Relaxed crystal structures

Cu2HfTe3 (C2/m), relaxed in PBE:
{"group": "C2/m", "cell": {"a": 20.511, "b": 4.094, "c": 7.352, "beta": 98.81}, "sites": [["Cu", "4i", 0.049, 0, 0.1488], ["Cu", "4i", 0.2861, 0, 0.5744], ["Hf", "4i", 0.354, 0, 0.9461], ["Te", "4i", 0.0809, 0, 0.8207], ["Te", "4i", 0.2494, 0, 0.2147], ["Te", "4i", 0.4156, 0, 0.6372]]}

Hf3Ni3Sb4 (I-43d), relaxed in PBE:
{"group": "I-43d", "cell": {"a": 9.103}, "sites": [["Hf", "12a", 0.375, 0, 0.25], ["Ni", "12b", 0.875, 0, 0.25], ["Sb", "16c", 0.0831, 0.0831, 0.0831]]}

Hf2RuPdSb2 (I-42d), relaxed in PBE:
{"group": "I-42d", "cell": {"a": 6.345, "c": 12.643}, "sites": [["Ru", "4a", 0, 0, 0], ["Pd", "4b", 0, 0, 0.5], ["Sb", "8d", 0.2446, 0.25, 0.125], ["Hf", "8d", 0.7562, 0.25, 0.125]]}
